Relaxed crystal structures

BaMg4Ag (Pmma), relaxed in r2SCAN:
{"group": "Pmma", "cell": {"a": 8.926, "b": 4.539, "c": 8.227}, "sites": [["Ba", "2e", 0.25, 0, 0.4046], ["Mg", "2a", 0, 0, 0], ["Mg", "2f", 0.25, 0.5, 0.0457], ["Mg", "4j", 0.0649, 0.5, 0.7254], ["Ag", "2e", 0.25, 0, 0.8143]]}

Mg4NiPt (I422), relaxed in r2SCAN:
{"group": "I422", "cell": {"a": 6.266, "c": 5.433}, "sites": [["Ni", "2a", 0, 0, 0], ["Pt", "2b", 0, 0, 0.5], ["Mg", "8j", 0.1778, 0.6778, 0.25]]}

Mg4PdPt (I422), relaxed in r2SCAN:
{"group": "I422", "cell": {"a": 6.305, "c": 5.654}, "sites": [["Pd", "2a", 0, 0, 0], ["Pt", "2b", 0, 0, 0.5], ["Mg", "8j", 0.18, 0.68, 0.25]]}

Mg4RhCu (I422), relaxed in r2SCAN:
{"group": "I422", "cell": {"a": 6.31, "c": 5.401}, "sites": [["Cu", "2a", 0, 0, 0], ["Rh", "2b", 0, 0, 0.5], ["Mg", "8j", 0.1757, 0.6757, 0.25]]}

Mg4PdCu (I422), relaxed in r2SCAN:
{"group": "I422", "cell": {"a": 6.387, "c": 5.377}, "sites": [["Cu", "2a", 0, 0, 0], ["Pd", "2b", 0, 0, 0.5], ["Mg", "8j", 0.1715, 0.6715, 0.25]]}

Mg4RhCu (P4/mcc), relaxed in r2SCAN:
{"group": "P4/mcc", "cell": {"a": 6.244, "c": 5.635}, "sites": [["Rh", "2a", 0, 0, 0.25], ["Cu", "2c", 0.5, 0.5, 0.25], ["Mg", "8m", 0.1736, 0.685, 0]]}

Mg4RhZn (I422), relaxed in r2SCAN-L:
{"group": "I422", "cell": {"a": 6.472, "c": 5.259}, "sites": [["Zn", "2a", 0, 0, 0], ["Rh", "2b", 0, 0, 0.5], ["Mg", "8j", 0.1685, 0.6685, 0.25]]}

Mg4RhZn (I422), relaxed in r2SCAN:
{"group": "I422", "cell": {"a": 6.494, "c": 5.257}, "sites": [["Zn", "2a", 0, 0, 0], ["Rh", "2b", 0, 0, 0.5], ["Mg", "8j", 0.169, 0.669, 0.25]]}

Mg4PtCu (I422), relaxed in r2SCAN:
{"group": "I422", "cell": {"a": 6.409, "c": 5.303}, "sites": [["Cu", "2a", 0, 0, 0], ["Pt", "2b", 0, 0, 0.5], ["Mg", "8j", 0.1715, 0.6715, 0.25]]}

Mg4RhCu (P4/nbm), relaxed in revTPSS:
{"group": "P4/nbm", "origin": 1, "cell": {"a": 6.323, "c": 5.378}, "sites": [["Rh", "2a", 0, 0, 0], ["Cu", "2b", 0, 0, 0.5], ["Mg", "8m", 0.1739, 0.6739, 0.2449]]}

Mg4RhCu (P6222), relaxed in revTPSS:
{"group": "P6_222", "cell": {"a": 5.272, "c": 13.403}, "sites": [["Rh", "3b", 0, 0, 0.5], ["Cu", "3d", 0.5, 0, 0.5], ["Mg", "6f", 0.5, 0, 0.1153], ["Mg", "6i", 0.1608, 0.3216, 0]]}

Mg4RhPd (I422), relaxed in r2SCAN:
{"group": "I422", "cell": {"a": 6.219, "c": 5.767}, "sites": [["Pd", "2a", 0, 0, 0], ["Rh", "2b", 0, 0, 0.5], ["Mg", "8j", 0.1855, 0.6855, 0.25]]}

Mg4IrPd (I422), relaxed in revTPSS:
{"group": "I422", "cell": {"a": 6.251, "c": 5.701}, "sites": [["Pd", "2a", 0, 0, 0], ["Ir", "2b", 0, 0, 0.5], ["Mg", "8j", 0.1832, 0.6832, 0.25]]}

Mg4RhPt (I422), relaxed in r2SCAN:
{"group": "I422", "cell": {"a": 6.223, "c": 5.752}, "sites": [["Pt", "2a", 0, 0, 0], ["Rh", "2b", 0, 0, 0.5], ["Mg", "8j", 0.1874, 0.6874, 0.25]]}

Mg4RhPd (P4/mmm), relaxed in r2SCAN:
{"group": "P4/mmm", "cell": {"a": 3.189, "c": 10.238}, "sites": [["Rh", "1a", 0, 0, 0], ["Pd", "1d", 0.5, 0.5, 0.5], ["Mg", "2h", 0.5, 0.5, 0.1402], ["Mg", "2g", 0, 0, 0.3512]]}

Mg4RhPd (F-43m), relaxed in r2SCAN:
{"group": "F-43m", "cell": {"a": 11.954}, "sites": [["Rh", "16e", 0.9088, 0.9088, 0.9088], ["Pd", "16e", 0.3416, 0.3416, 0.3416], ["Mg", "16e", 0.1238, 0.1238, 0.1238], ["Mg", "24f", 0.2961, 0, 0], ["Mg", "24g", 0.5569, 0.25, 0.25]]}

Mg4RhPd (P4/nbm), relaxed in r2SCAN:
{"group": "P4/nbm", "origin": 1, "cell": {"a": 6.218, "c": 5.775}, "sites": [["Rh", "2a", 0, 0, 0], ["Pd", "2b", 0, 0, 0.5], ["Mg", "8m", 0.1856, 0.6856, 0.2428]]}
